Relaxed surfaces of GaTi3N2 (P63/mmc)

Miller indices refer to the conventional cell with roughly a = 3.0 Å, c = 18.2 Å. A slab's termination, or an adsorbate's site, needn't be the most stable one. Unless it was free, the lattice is the bulk crystal's, which may come from another functional.

A (10-10) slab with H added as an adsorbate (Ga24HN48Ti72), relaxed in r2SCAN with the first 72 atoms held:
145
Lattice="8.9929 0 0 0 18.1183 0 0 0 27.6802" pbc="T T F"
Ga 0 4.53 6.355
Ga 2.998 4.53 6.355
Ga 5.995 4.53 6.355
Ti 1.499 2.34 7.157
Ti 4.496 2.34 7.157
Ti 7.494 2.34 7.157
Ti 1.499 6.719 7.157
Ti 4.496 6.719 7.157
Ti 7.494 6.719 7.157
N 0 1.158 7.801
N 2.998 1.158 7.801
N 5.995 1.158 7.801
N 0 7.902 7.801
N 2.998 7.902 7.801
N 5.995 7.902 7.801
Ti 1.499 0.09 8.81
Ti 4.496 0.09 8.81
Ti 7.494 0.09 8.81
Ga 1.499 4.53 8.775
Ga 4.496 4.53 8.775
Ga 7.494 4.53 8.775
Ti 1.499 8.969 8.81
Ti 4.496 8.969 8.81
Ti 7.494 8.969 8.81
N 0 10.311 9.532
N 2.998 10.311 9.532
N 5.995 10.311 9.532
N 0 16.866 9.532
N 2.998 16.866 9.532
N 5.995 16.866 9.532
Ti 0 2.405 9.586
Ti 2.998 2.405 9.586
Ti 5.995 2.405 9.586
Ti 0 6.654 9.586
Ti 2.998 6.654 9.586
Ti 5.995 6.654 9.586
Ti 1.499 11.34 10.388
Ti 4.496 11.34 10.388
Ti 7.494 11.34 10.388
Ti 1.499 15.838 10.388
Ti 4.496 15.838 10.388
Ti 7.494 15.838 10.388
N 1.499 1.247 10.465
N 4.496 1.247 10.465
N 7.494 1.247 10.465
N 1.499 7.812 10.465
N 4.496 7.812 10.465
N 7.494 7.812 10.465
Ga 0 13.589 11.162
Ga 2.998 13.589 11.162
Ga 5.995 13.589 11.162
Ti 0 0.026 11.343
Ti 2.998 0.026 11.343
Ti 5.995 0.026 11.343
Ga 0 4.53 11.334
Ga 2.998 4.53 11.334
Ga 5.995 4.53 11.334
Ti 0 9.034 11.343
Ti 2.998 9.034 11.343
Ti 5.995 9.034 11.343
N 1.499 10.318 12.113
N 4.496 10.318 12.113
N 7.494 10.318 12.113
N 1.499 16.86 12.113
N 4.496 16.86 12.113
N 7.494 16.86 12.113
Ti 1.499 2.381 12.166
Ti 4.496 2.381 12.166
Ti 7.494 2.381 12.166
Ti 1.499 6.678 12.166
Ti 4.496 6.678 12.166
Ti 7.494 6.678 12.166
Ti 0.001 11.44 13.017
Ti 2.997 11.44 13.017
Ti 5.995 11.439 13.02
Ti 0 15.738 13.019
Ti 2.998 15.738 13.019
Ti 5.995 15.738 13.016
N 0 1.26 13.066
N 2.997 1.26 13.066
N 5.995 1.259 13.066
N -0.001 7.799 13.066
N 2.998 7.799 13.066
N 5.995 7.8 13.065
Ti 1.499 9.076 13.833
Ti 4.498 9.082 13.835
Ti 7.493 9.082 13.835
Ga 1.499 13.59 13.844
Ga 4.498 13.588 13.843
Ga 7.492 13.588 13.843
Ti 1.499 18.095 13.838
Ti 4.497 18.095 13.835
Ti 7.494 18.095 13.835
Ga 1.499 4.53 14.012
Ga 4.498 4.529 14.012
Ga 7.492 4.529 14.012
N 2.999 10.304 14.715
N 5.995 10.302 14.72
N 8.992 10.304 14.715
N 0.001 16.876 14.715
N 2.997 16.876 14.715
N 5.995 16.873 14.715
Ti 0 2.287 14.788
Ti 2.997 2.287 14.788
Ti 5.995 2.284 14.789
Ti 2.999 6.772 14.789
Ti 5.995 6.774 14.789
Ti 8.991 6.772 14.789
N 1.499 1.258 15.646
N 4.495 1.258 15.645
N 7.495 1.258 15.645
N 1.499 7.796 15.639
N 4.498 7.801 15.646
N 7.492 7.801 15.646
Ti 1.499 11.46 15.594
Ti 4.496 11.462 15.605
Ti 7.495 11.462 15.605
Ti 1.499 15.713 15.605
Ti 4.495 15.714 15.597
Ti 7.495 15.714 15.597
Ti 3 9.143 16.36
Ti 5.995 9.143 16.371
Ti 8.99 9.143 16.36
Ga 3.003 13.581 16.384
Ga 5.995 13.59 16.395
Ga 8.987 13.581 16.384
Ti 0.001 18.04 16.364
Ti 2.997 18.04 16.364
Ti 5.995 18.033 16.367
N 1.499 10.186 17.344
N 4.495 10.208 17.382
N 7.496 10.208 17.382
N 1.499 16.981 17.383
N 4.502 16.977 17.375
N 7.489 16.977 17.375
Ti 0.014 11.373 18.034
Ti 2.983 11.373 18.034
Ti 5.995 11.401 18.02
Ti 3.014 15.8 18.011
Ti 5.995 15.778 18.016
Ti 8.977 15.8 18.011
Ga 1.499 13.73 18.705
Ga 4.503 13.59 18.822
Ga 7.488 13.59 18.822
H 1.499 11.957 19.247

A (10-10) slab with H added as an adsorbate (Ga24HN48Ti72), relaxed in r2SCAN with the first 72 atoms held:
145
Lattice="8.9929 0 0 0 18.1183 0 0 0 27.6802" pbc="T T F"
Ga 0 4.53 6.355
Ga 2.998 4.53 6.355
Ga 5.995 4.53 6.355
Ti 1.499 2.34 7.157
Ti 4.496 2.34 7.157
Ti 7.494 2.34 7.157
Ti 1.499 6.719 7.157
Ti 4.496 6.719 7.157
Ti 7.494 6.719 7.157
N 0 1.158 7.801
N 2.998 1.158 7.801
N 5.995 1.158 7.801
N 0 7.902 7.801
N 2.998 7.902 7.801
N 5.995 7.902 7.801
Ti 1.499 0.09 8.81
Ti 4.496 0.09 8.81
Ti 7.494 0.09 8.81
Ga 1.499 4.53 8.775
Ga 4.496 4.53 8.775
Ga 7.494 4.53 8.775
Ti 1.499 8.969 8.81
Ti 4.496 8.969 8.81
Ti 7.494 8.969 8.81
N 0 10.311 9.532
N 2.998 10.311 9.532
N 5.995 10.311 9.532
N 0 16.866 9.532
N 2.998 16.866 9.532
N 5.995 16.866 9.532
Ti 0 2.405 9.586
Ti 2.998 2.405 9.586
Ti 5.995 2.405 9.586
Ti 0 6.654 9.586
Ti 2.998 6.654 9.586
Ti 5.995 6.654 9.586
Ti 1.499 11.34 10.388
Ti 4.496 11.34 10.388
Ti 7.494 11.34 10.388
Ti 1.499 15.838 10.388
Ti 4.496 15.838 10.388
Ti 7.494 15.838 10.388
N 1.499 1.247 10.465
N 4.496 1.247 10.465
N 7.494 1.247 10.465
N 1.499 7.812 10.465
N 4.496 7.812 10.465
N 7.494 7.812 10.465
Ga 0 13.589 11.162
Ga 2.998 13.589 11.162
Ga 5.995 13.589 11.162
Ti 0 0.026 11.343
Ti 2.998 0.026 11.343
Ti 5.995 0.026 11.343
Ga 0 4.53 11.334
Ga 2.998 4.53 11.334
Ga 5.995 4.53 11.334
Ti 0 9.034 11.343
Ti 2.998 9.034 11.343
Ti 5.995 9.034 11.343
N 1.499 10.318 12.113
N 4.496 10.318 12.113
N 7.494 10.318 12.113
N 1.499 16.86 12.113
N 4.496 16.86 12.113
N 7.494 16.86 12.113
Ti 1.499 2.381 12.166
Ti 4.496 2.381 12.166
Ti 7.494 2.381 12.166
Ti 1.499 6.678 12.166
Ti 4.496 6.678 12.166
Ti 7.494 6.678 12.166
Ti 0 11.438 13.022
Ti 2.997 11.438 13.019
Ti 5.996 11.438 13.019
Ti 0 15.745 13.017
Ti 3 15.737 13.01
Ti 5.993 15.737 13.01
N 0 1.26 13.069
N 2.998 1.258 13.066
N 5.995 1.258 13.066
N 0 7.801 13.067
N 2.998 7.801 13.067
N 5.995 7.801 13.067
Ti 1.499 9.083 13.836
Ti 4.496 9.08 13.835
Ti 7.494 9.083 13.836
Ga 1.497 13.59 13.836
Ga 4.496 13.589 13.841
Ga 7.496 13.59 13.836
Ti 1.498 18.091 13.843
Ti 4.496 18.093 13.84
Ti 7.495 18.091 13.843
Ga 1.499 4.529 14.017
Ga 4.496 4.529 14.014
Ga 7.494 4.529 14.017
N 0 10.307 14.719
N 2.994 10.307 14.715
N 5.999 10.307 14.715
N 0 16.862 14.73
N 2.995 16.868 14.714
N 5.998 16.868 14.714
Ti 0 2.288 14.792
Ti 2.996 2.281 14.792
Ti 5.997 2.281 14.792
Ti 0 6.773 14.79
Ti 2.997 6.775 14.79
Ti 5.996 6.775 14.79
N 1.498 1.252 15.648
N 4.496 1.254 15.647
N 7.495 1.252 15.648
N 1.498 7.806 15.644
N 4.496 7.805 15.643
N 7.495 7.806 15.644
Ti 1.494 11.484 15.611
Ti 4.496 11.463 15.598
Ti 7.499 11.484 15.611
Ti 1.509 15.707 15.594
Ti 4.496 15.723 15.587
Ti 7.484 15.707 15.594
Ti 0 9.143 16.362
Ti 2.994 9.146 16.362
Ti 5.999 9.146 16.362
Ga 0 13.633 16.421
Ga 3.022 13.594 16.397
Ga 5.971 13.594 16.397
Ti 0 18.035 16.362
Ti 2.998 18.032 16.369
Ti 5.995 18.032 16.369
N 1.5 10.208 17.376
N 4.496 10.207 17.368
N 7.493 10.208 17.376
N 1.492 16.946 17.36
N 7.501 16.946 17.36
N 4.496 16.972 17.381
Ti 0 11.383 18.017
Ti 3.007 11.39 18.018
Ti 5.986 11.39 18.018
Ti 3.005 15.784 18.027
Ti 5.988 15.784 18.027
Ti 0 15.892 18.203
Ga 1.519 13.578 18.755
Ga 4.496 13.586 18.83
Ga 7.474 13.578 18.755
H 0 16.366 19.893

A (10-10) slab with OH added as an adsorbate (Ga24HN48OTi72), relaxed in r2SCAN with the first 72 atoms held:
146
Lattice="8.9929 0 0 0 18.1183 0 0 0 27.6802" pbc="T T F"
Ga 0 4.53 6.355
Ga 2.998 4.53 6.355
Ga 5.995 4.53 6.355
Ti 1.499 2.34 7.157
Ti 4.496 2.34 7.157
Ti 7.494 2.34 7.157
Ti 1.499 6.719 7.157
Ti 4.496 6.719 7.157
Ti 7.494 6.719 7.157
N 0 1.158 7.801
N 2.998 1.158 7.801
N 5.995 1.158 7.801
N 0 7.902 7.801
N 2.998 7.902 7.801
N 5.995 7.902 7.801
Ti 1.499 0.09 8.81
Ti 4.496 0.09 8.81
Ti 7.494 0.09 8.81
Ga 1.499 4.53 8.775
Ga 4.496 4.53 8.775
Ga 7.494 4.53 8.775
Ti 1.499 8.969 8.81
Ti 4.496 8.969 8.81
Ti 7.494 8.969 8.81
N 0 10.311 9.532
N 2.998 10.311 9.532
N 5.995 10.311 9.532
N 0 16.866 9.532
N 2.998 16.866 9.532
N 5.995 16.866 9.532
Ti 0 2.405 9.586
Ti 2.998 2.405 9.586
Ti 5.995 2.405 9.586
Ti 0 6.654 9.586
Ti 2.998 6.654 9.586
Ti 5.995 6.654 9.586
Ti 1.499 11.34 10.388
Ti 4.496 11.34 10.388
Ti 7.494 11.34 10.388
Ti 1.499 15.838 10.388
Ti 4.496 15.838 10.388
Ti 7.494 15.838 10.388
N 1.499 1.247 10.465
N 4.496 1.247 10.465
N 7.494 1.247 10.465
N 1.499 7.812 10.465
N 4.496 7.812 10.465
N 7.494 7.812 10.465
Ga 0 13.589 11.162
Ga 2.998 13.589 11.162
Ga 5.995 13.589 11.162
Ti 0 0.026 11.343
Ti 2.998 0.026 11.343
Ti 5.995 0.026 11.343
Ga 0 4.53 11.334
Ga 2.998 4.53 11.334
Ga 5.995 4.53 11.334
Ti 0 9.034 11.343
Ti 2.998 9.034 11.343
Ti 5.995 9.034 11.343
N 1.499 10.318 12.113
N 4.496 10.318 12.113
N 7.494 10.318 12.113
N 1.499 16.86 12.113
N 4.496 16.86 12.113
N 7.494 16.86 12.113
Ti 1.499 2.381 12.166
Ti 4.496 2.381 12.166
Ti 7.494 2.381 12.166
Ti 1.499 6.678 12.166
Ti 4.496 6.678 12.166
Ti 7.494 6.678 12.166
Ti -0.001 11.438 13.019
Ti 2.998 11.438 13.019
Ti 5.995 11.439 13.024
Ti 0 15.74 13.026
Ti 2.997 15.74 13.026
Ti 5.995 15.737 13.016
N 0.001 1.258 13.065
N 2.997 1.258 13.065
N 5.995 1.258 13.064
N 2.999 7.801 13.067
N 5.995 7.803 13.064
N 8.992 7.801 13.067
Ti 1.499 9.077 13.833
Ti 4.499 9.083 13.838
Ti 7.491 9.083 13.838
Ga 1.499 13.592 13.819
Ga 4.5 13.587 13.837
Ga 7.49 13.587 13.837
Ti 1.499 18.094 13.839
Ti 4.498 18.1 13.833
Ti 7.493 18.1 13.833
Ga 1.499 4.531 14.012
Ga 4.498 4.529 14.008
Ga 7.492 4.529 14.008
N 0.001 10.314 14.722
N 2.996 10.314 14.722
N 5.995 10.298 14.725
N 0.007 16.873 14.72
N 2.991 16.873 14.72
N 5.995 16.878 14.712
Ti 0.001 2.291 14.785
Ti 2.996 2.291 14.785
Ti 5.995 2.288 14.786
Ti 3 6.767 14.784
Ti 5.995 6.773 14.786
Ti 8.991 6.767 14.784
N 1.499 1.259 15.642
N 4.494 1.262 15.641
N 7.497 1.262 15.641
N 1.499 7.797 15.627
N 4.501 7.799 15.646
N 7.49 7.799 15.646
Ti 1.499 11.491 15.603
Ti 4.505 11.455 15.614
Ti 7.486 11.455 15.614
Ti 1.499 15.672 15.641
Ti 4.5 15.72 15.595
Ti 7.491 15.72 15.595
Ti 3.002 9.145 16.345
Ti 8.989 9.145 16.345
Ti 5.995 9.136 16.379
Ga 3.08 13.561 16.38
Ga 5.995 13.589 16.411
Ga 8.911 13.561 16.38
Ti 0.004 18.045 16.356
Ti 2.993 18.045 16.356
Ti 5.995 18.038 16.362
N 1.499 10.196 17.242
N 4.477 10.214 17.393
N 7.513 10.214 17.393
N 1.499 16.993 17.388
N 4.507 16.984 17.365
N 7.483 16.984 17.365
Ti 5.995 11.397 18.023
Ti 3.023 15.823 18.015
Ti 5.995 15.777 18.016
Ti 8.968 15.823 18.015
Ti 0.063 11.308 18.166
Ti 2.935 11.308 18.166
Ga 1.499 13.725 18.511
Ga 4.504 13.579 18.837
Ga 7.486 13.579 18.837
O 1.499 10.983 19.64
H 1.499 11.518 20.44

A (10-10) slab with OH added as an adsorbate (Ga24HN48OTi72), relaxed in r2SCAN with the first 72 atoms held:
146
Lattice="8.9929 0 0 0 18.1183 0 0 0 27.6802" pbc="T T F"
Ga 0 4.53 6.355
Ga 2.998 4.53 6.355
Ga 5.995 4.53 6.355
Ti 1.499 2.34 7.157
Ti 4.496 2.34 7.157
Ti 7.494 2.34 7.157
Ti 1.499 6.719 7.157
Ti 4.496 6.719 7.157
Ti 7.494 6.719 7.157
N 0 1.158 7.801
N 2.998 1.158 7.801
N 5.995 1.158 7.801
N 0 7.902 7.801
N 2.998 7.902 7.801
N 5.995 7.902 7.801
Ti 1.499 0.09 8.81
Ti 4.496 0.09 8.81
Ti 7.494 0.09 8.81
Ga 1.499 4.53 8.775
Ga 4.496 4.53 8.775
Ga 7.494 4.53 8.775
Ti 1.499 8.969 8.81
Ti 4.496 8.969 8.81
Ti 7.494 8.969 8.81
N 0 10.311 9.532
N 2.998 10.311 9.532
N 5.995 10.311 9.532
N 0 16.866 9.532
N 2.998 16.866 9.532
N 5.995 16.866 9.532
Ti 0 2.405 9.586
Ti 2.998 2.405 9.586
Ti 5.995 2.405 9.586
Ti 0 6.654 9.586
Ti 2.998 6.654 9.586
Ti 5.995 6.654 9.586
Ti 1.499 11.34 10.388
Ti 4.496 11.34 10.388
Ti 7.494 11.34 10.388
Ti 1.499 15.838 10.388
Ti 4.496 15.838 10.388
Ti 7.494 15.838 10.388
N 1.499 1.247 10.465
N 4.496 1.247 10.465
N 7.494 1.247 10.465
N 1.499 7.812 10.465
N 4.496 7.812 10.465
N 7.494 7.812 10.465
Ga 0 13.589 11.162
Ga 2.998 13.589 11.162
Ga 5.995 13.589 11.162
Ti 0 0.026 11.343
Ti 2.998 0.026 11.343
Ti 5.995 0.026 11.343
Ga 0 4.53 11.334
Ga 2.998 4.53 11.334
Ga 5.995 4.53 11.334
Ti 0 9.034 11.343
Ti 2.998 9.034 11.343
Ti 5.995 9.034 11.343
N 1.499 10.318 12.113
N 4.496 10.318 12.113
N 7.494 10.318 12.113
N 1.499 16.86 12.113
N 4.496 16.86 12.113
N 7.494 16.86 12.113
Ti 1.499 2.381 12.166
Ti 4.496 2.381 12.166
Ti 7.494 2.381 12.166
Ti 1.499 6.678 12.166
Ti 4.496 6.678 12.166
Ti 7.494 6.678 12.166
Ti 0 11.431 13.021
Ti 2.999 11.441 13.011
Ti 5.994 11.441 13.011
Ti 0 15.739 13.025
Ti 2.997 15.74 13.02
Ti 5.996 15.739 13.02
N 0 1.258 13.067
N 2.998 1.258 13.067
N 5.995 1.258 13.067
N 0 7.8 13.072
N 2.997 7.802 13.066
N 5.995 7.802 13.066
Ti 1.496 9.089 13.845
Ti 4.496 9.084 13.837
Ti 7.497 9.089 13.845
Ga 1.495 13.588 13.823
Ga 4.496 13.588 13.836
Ga 7.497 13.588 13.823
Ti 1.499 18.096 13.836
Ti 4.496 18.1 13.834
Ti 7.494 18.096 13.836
Ga 1.497 4.531 14.022
Ga 4.497 4.531 14.012
Ga 7.496 4.531 14.022
N 0 10.316 14.732
N 2.992 10.309 14.714
N 6.001 10.309 14.714
N 0 16.87 14.72
N 2.994 16.87 14.716
N 5.999 16.87 14.716
Ti 0 2.287 14.79
Ti 2.997 2.284 14.79
Ti 5.996 2.284 14.79
Ti 0 6.774 14.795
Ti 2.995 6.78 14.79
Ti 5.997 6.78 14.79
N 1.498 1.254 15.645
N 4.496 1.254 15.644
N 7.495 1.254 15.645
N 1.498 7.81 15.648
N 4.496 7.806 15.647
N 7.495 7.81 15.648
Ti 1.505 11.478 15.6
Ti 4.497 11.453 15.578
Ti 7.488 11.477 15.6
Ti 1.491 15.686 15.61
Ti 4.496 15.714 15.594
Ti 7.502 15.687 15.61
Ti 2.998 9.147 16.366
Ti 5.995 9.147 16.366
Ti 0 9.159 16.367
Ga -0.001 13.537 16.429
Ga 3.029 13.584 16.385
Ga 5.965 13.585 16.385
Ti 0 18.035 16.361
Ti 2.993 18.029 16.361
Ti 6 18.03 16.361
N 1.493 10.244 17.339
N 7.5 10.244 17.339
N 4.496 10.204 17.384
N 1.502 16.969 17.377
N 4.496 16.968 17.367
N 7.491 16.969 17.377
Ti 3.014 11.405 18.007
Ti 5.979 11.405 18.006
Ti 0 15.806 18.019
Ti 3.01 15.78 18.015
Ti 5.983 15.78 18.015
Ti 0 11.234 18.343
Ga 1.515 13.607 18.739
Ga 7.478 13.607 18.741
Ga 4.497 13.597 18.836
O 0.001 10.587 20.048
H 0.003 10.922 20.944
